Relaxed structures: P-3m1 La2O2S(0001) on P-3m1 Ac2O3(0001)

1 cell of La2O2S(0001) on 1 of Ac2O3(0001), with [1-210] along [11-20]; the film is strained by +1.1% and +1.1% in the plane and −0.8% along its normal. The learned potential PET-MAD placed the film on the substrate, for up to three pairs of terminations. DFT then relaxed up to 6 Å on each side of the interface, with the rest of the substrate held and the rest of the film rigid, and the same atoms of each slab alone.

The interface (6 Ac, 6 La, 15 O and 3 S atoms), relaxed in r2SCAN+rVV10:
30
Lattice="4.0848 0 0 -2.0424 3.5375 0 0 0 50.4" pbc="T T F"
O -0.008 2.362 6.65
Ac 2.034 1.182 7.153
O 4.076 0.004 8.722
Ac -0.004 2.357 10.152
O 2.044 1.18 10.859
O 0 2.358 12.629
Ac 2.042 1.179 13.323
O 0 0 14.853
Ac 0 2.358 16.384
O 2.042 1.179 17.077
O 0 2.358 18.897
Ac 2.043 1.179 19.591
O -2.041 3.536 21.118
Ac 0.001 2.356 22.642
O 2.043 1.177 23.339
O 0 2.356 25.128
La 2.043 1.177 25.754
S 2.043 3.535 27.682
La 0.001 2.356 29.611
O 2.043 1.176 30.236
O 0.001 2.355 32.007
La 2.043 1.176 32.631
S 2.043 3.534 34.558
La 0.001 2.355 36.485
O 2.043 1.176 37.11
O 0.001 2.355 38.881
La 2.043 1.168 39.503
S 2.041 3.53 41.447
La 0 2.348 43.4
O 2.044 1.169 43.953

The strained slab of P-3m1 La2O2S(0001) alone (6 La, 6 O and 3 S atoms), relaxed in r2SCAN+rVV10:
15
Lattice="4.0848 0 0 -2.0424 3.5375 0 0 0 32" pbc="T T F"
O 0.002 2.344 6.635
La 2.045 1.166 7.189
S 2.046 3.524 9.12
La 0.004 2.345 11.047
O 2.047 1.166 11.676
O 0.004 2.345 13.447
La 2.047 1.166 14.071
S 2.047 3.524 15.999
La 0.004 2.345 17.926
O 2.047 1.166 18.55
O 0.004 2.345 20.321
La 2.046 1.158 20.943
S 2.044 3.519 22.888
La 0.004 2.338 24.841
O 2.047 1.159 25.393
